Relaxed surfaces of RbTe2Y2Th6Al14 (R-3m)

Miller indices refer to the conventional cell with roughly a = 4.4 Å, c = 114.2 Å. A slab's termination, or an adsorbate's site, needn't be the most stable one. Unless it was free, the lattice is the bulk crystal's, which may come from another functional.

A (0001) slab (28 Al, 2 Rb, 4 Te, 12 Th and 4 Y atoms), relaxed in r2SCAN:
50
Lattice="4.3995 0 0 0 7.6202 0 0 0 53.9471" pbc="T T F"
Rb 0 0.001 8.289
Te 0 2.577 10.535
Te 2.2 6.309 10.538
Y 2.2 1.284 12.231
Y 0 5.066 12.275
Al 0 0.001 14.331
Al 2.2 3.809 14.322
Al 0 2.541 14.484
Al 2.2 6.35 14.459
Th 2.2 1.268 16.483
Th 0 5.082 16.484
Al 0 0 18.585
Al 0 2.541 18.592
Al 2.2 3.81 18.584
Al 2.2 6.351 18.592
Th 2.2 1.271 20.683
Th 0 5.079 20.683
Al 0 0 22.776
Al 0 2.54 22.787
Al 2.2 3.81 22.776
Al 2.2 6.35 22.786
Th 2.2 1.27 24.878
Th 0 5.08 24.878
Al 0 0 26.968
Al 0 2.54 26.979
Al 2.2 3.81 26.968
Al 2.2 6.35 26.979
Th 2.2 1.27 29.07
Th 0 5.08 29.069
Al 0 0 31.16
Al 0 2.54 31.171
Al 2.2 3.81 31.161
Al 2.2 6.35 31.171
Th 2.2 1.269 33.264
Th 0 5.081 33.265
Al 0 -0.001 35.355
Al 0 2.54 35.362
Al 2.2 3.81 35.355
Al 2.2 6.351 35.363
Th 2.2 1.272 37.464
Th 0 5.078 37.463
Al 2.2 3.81 39.488
Al 0 7.619 39.463
Al 0 2.539 39.616
Al 2.2 6.351 39.625
Y 2.2 1.256 41.716
Y 0 5.094 41.672
Te 2.2 3.852 43.41
Te 0 7.583 43.412
Rb 0 2.539 45.658

A (0001) slab with Rb beyond the crystal's formula (14 Al, 2 Rb, 2 Te, 6 Th and 2 Y atoms), relaxed in r2SCAN:
26
Lattice="4.3995 0 0 -2.1998 3.8101 0 0 0 53.9471" pbc="T T F"
Rb 0 0 8.131
Te 0 2.54 10.513
Y 2.2 1.27 12.292
Al 0 0 14.308
Al 0 2.54 14.452
Th 2.2 1.27 16.477
Al 0 0 18.581
Al 0 2.54 18.588
Th 2.2 1.27 20.682
Al 0 0 22.775
Al 0 2.54 22.784
Th 2.2 1.27 24.878
Al 0 0 26.969
Al 0 2.54 26.978
Th 2.2 1.27 29.07
Al 0 0 31.163
Al 0 2.54 31.172
Th 2.2 1.27 33.265
Al 0 0 35.359
Al 0 2.54 35.366
Th 2.2 1.27 37.47
Al 0 0 39.495
Al 0 2.54 39.639
Y 2.2 1.27 41.655
Te 0 0 43.434
Rb 0 2.54 45.816

A (0001) slab with Rb2Te4Y2 beyond the crystal's formula (28 Al, 4 Rb, 8 Te, 12 Th and 6 Y atoms), relaxed in r2SCAN:
58
Lattice="4.3995 0 0 0 7.6202 0 0 0 62.5674" pbc="T T F"
Y 0 0.155 8.553
Te 2.2 6.084 9.34
Te 0 2.605 9.75
Rb 2.2 1.259 12.249
Rb 0 5.089 12.24
Te 2.2 3.812 14.824
Te 0 7.613 14.84
Y 0 2.544 16.555
Y 2.2 6.346 16.561
Al 2.2 1.27 18.622
Al 0 5.079 18.627
Al 0 0 18.779
Al 2.2 3.809 18.776
Th 0 2.539 20.791
Th 2.2 6.35 20.79
Al 0 0 22.899
Al 2.2 1.27 22.891
Al 2.2 3.81 22.899
Al 0 5.08 22.891
Th 0 2.54 24.991
Th 2.2 6.35 24.991
Al 0 0 27.096
Al 2.2 1.27 27.084
Al 2.2 3.81 27.096
Al 0 5.08 27.084
Th 0 2.54 29.187
Th 2.2 6.35 29.187
Al 0 0 31.289
Al 2.2 1.27 31.278
Al 2.2 3.81 31.289
Al 0 5.08 31.278
Th 0 2.54 33.38
Th 2.2 6.35 33.38
Al 0 0 35.484
Al 2.2 1.27 35.472
Al 2.2 3.81 35.484
Al 0 5.08 35.472
Th 0 2.54 37.576
Th 2.2 6.35 37.576
Al 0 0 39.676
Al 2.2 1.27 39.668
Al 2.2 3.81 39.676
Al 0 5.08 39.668
Th 0 2.541 41.777
Th 2.2 6.35 41.777
Al 2.2 1.271 43.792
Al 0 5.08 43.788
Al 0 0.001 43.94
Al 2.2 3.81 43.945
Y 0 2.537 46.012
Y 2.2 6.354 46.007
Te 2.2 1.268 47.744
Te 0 5.087 47.728
Rb 2.2 3.821 50.318
Rb 0 7.611 50.327
Te 0 2.475 52.818
Te 2.2 6.617 53.228
Y 0 4.925 54.014
